Relaxed structures: Fm-3m NaBr(100) on Fd-3m MgAl2O4(100)

2 cells of NaBr(100) on 1 of MgAl2O4(100), with [010] along [011]; the film is strained by −3.2% and −3.2% in the plane and +1.4% along its normal. The learned potential PET-MAD placed the film on the substrate, for up to three pairs of terminations. DFT then relaxed up to 6 Å on each side of the interface, with the rest of the substrate held and the rest of the film rigid, and the same atoms of each slab alone.

The interface (18 Al, 14 Br, 9 Mg, 14 Na and 36 O atoms), relaxed in r2SCAN+rVV10:
91
Lattice="5.7005 0 0 0 5.7005 0 0 0 51.84" pbc="T T F"
O 1.285 3.203 6.598
O 4.088 4.568 7.146
Al 5.66 3.941 7.231
Mg 2.751 3.095 7.769
O 5.614 1.124 8.842
O 2.785 1.272 8.948
Al 4.183 5.614 8.881
O 0.094 4.374 8.972
Al 1.347 0.054 9.206
O 2.715 4.439 9.217
Mg 0.008 2.702 10.012
O 4.086 0.012 10.891
O 1.56 0.078 11.01
Al 2.87 1.448 11.034
O 4.125 2.849 11.135
Al 2.835 4.282 11.055
O 1.573 2.844 11.158
Mg 5.639 5.698 12.057
O 2.85 1.578 12.948
O 2.85 4.122 12.948
Al 1.425 2.85 13.057
Al 4.275 2.85 13.057
O 0 1.578 13.165
O 0 4.122 13.165
Mg 2.85 0 14.065
O 1.272 2.85 14.964
O 4.429 2.85 14.964
Al 0 1.425 15.072
Al 0 4.275 15.072
O 1.272 0 15.181
O 4.429 0 15.181
Mg 2.85 2.85 16.08
O 0 1.272 16.979
O 0 4.429 16.979
Al 1.425 0 17.088
Al 4.275 0 17.088
O 2.85 1.272 17.196
O 2.85 4.429 17.196
Mg 0 2.85 18.095
O 1.578 0 18.995
O 4.122 0 18.995
Al 2.85 1.425 19.103
Al 2.85 4.275 19.103
O 1.578 2.85 19.212
O 4.122 2.85 19.212
Mg 5.7 5.635 20.107
O 2.857 1.567 21.008
O 2.851 4.13 21.034
O 5.642 1.56 21.142
Al 1.427 2.832 21.11
Al 4.256 2.87 21.129
O 0.003 4.079 21.264
Mg 2.96 0.015 22.197
Al 5.64 1.332 22.94
O 1.272 2.709 22.952
O 4.429 2.782 23.17
O 1.292 0.079 23.25
Al 0.071 4.18 23.264
O 4.575 5.603 23.272
Mg 2.678 2.764 24.356
O 1.003 4.061 25.019
Al 1.619 5.671 25.034
O 2.745 1.16 25.353
Br 0.342 0.743 27.24
Na 0.467 3.557 27.165
Br 3.351 3.841 27.295
Na 3.281 1.016 27.464
Br 0.472 3.652 30.242
Na 0.459 0.797 30.314
Br 3.308 0.864 30.338
Na 3.323 3.719 30.268
Br 0.465 0.832 33.279
Na 3.315 0.832 33.279
Na 0.465 3.682 33.279
Br 3.315 3.682 33.279
Na 0.465 0.832 36.264
Br 3.315 0.832 36.264
Br 0.465 3.682 36.264
Na 3.315 3.682 36.264
Br 0.465 0.832 39.249
Na 3.315 0.832 39.249
Na 0.465 3.682 39.249
Br 3.315 3.682 39.249
Br 3.322 0.833 42.214
Br 0.472 3.683 42.214
Na 0.475 0.836 42.254
Na 3.325 3.686 42.254
Na 3.322 0.833 45.142
Na 0.471 3.683 45.142
Br 0.472 0.832 45.294
Br 3.322 3.682 45.294

The strained slab of Fm-3m NaBr(100) alone (14 Br and 14 Na atoms), relaxed in r2SCAN+rVV10:
28
Lattice="5.7005 0 0 0 5.7005 0 0 0 32" pbc="T T F"
Br 0.466 0.83 6.97
Br 3.316 3.681 6.979
Na 3.317 0.833 7.132
Na 0.468 3.679 7.128
Na 0.459 0.826 9.999
Br 3.314 0.826 10.05
Na 3.31 3.682 10.003
Br 0.461 3.672 10.053
Br 0.458 0.826 13.015
Na 3.308 0.826 13.015
Na 0.458 3.676 13.015
Br 3.308 3.676 13.015
Na 0.458 0.826 16
Br 3.308 0.826 16
Br 0.458 3.676 16
Na 3.308 3.676 16
Br 0.458 0.826 18.985
Na 3.308 0.826 18.985
Na 0.458 3.676 18.985
Br 3.308 3.676 18.985
Br 3.315 0.827 21.95
Br 0.465 3.677 21.95
Na 0.468 0.83 21.991
Na 3.318 3.68 21.991
Na 3.314 0.827 24.878
Na 0.464 3.677 24.878
Br 0.465 0.826 25.03
Br 3.315 3.676 25.03
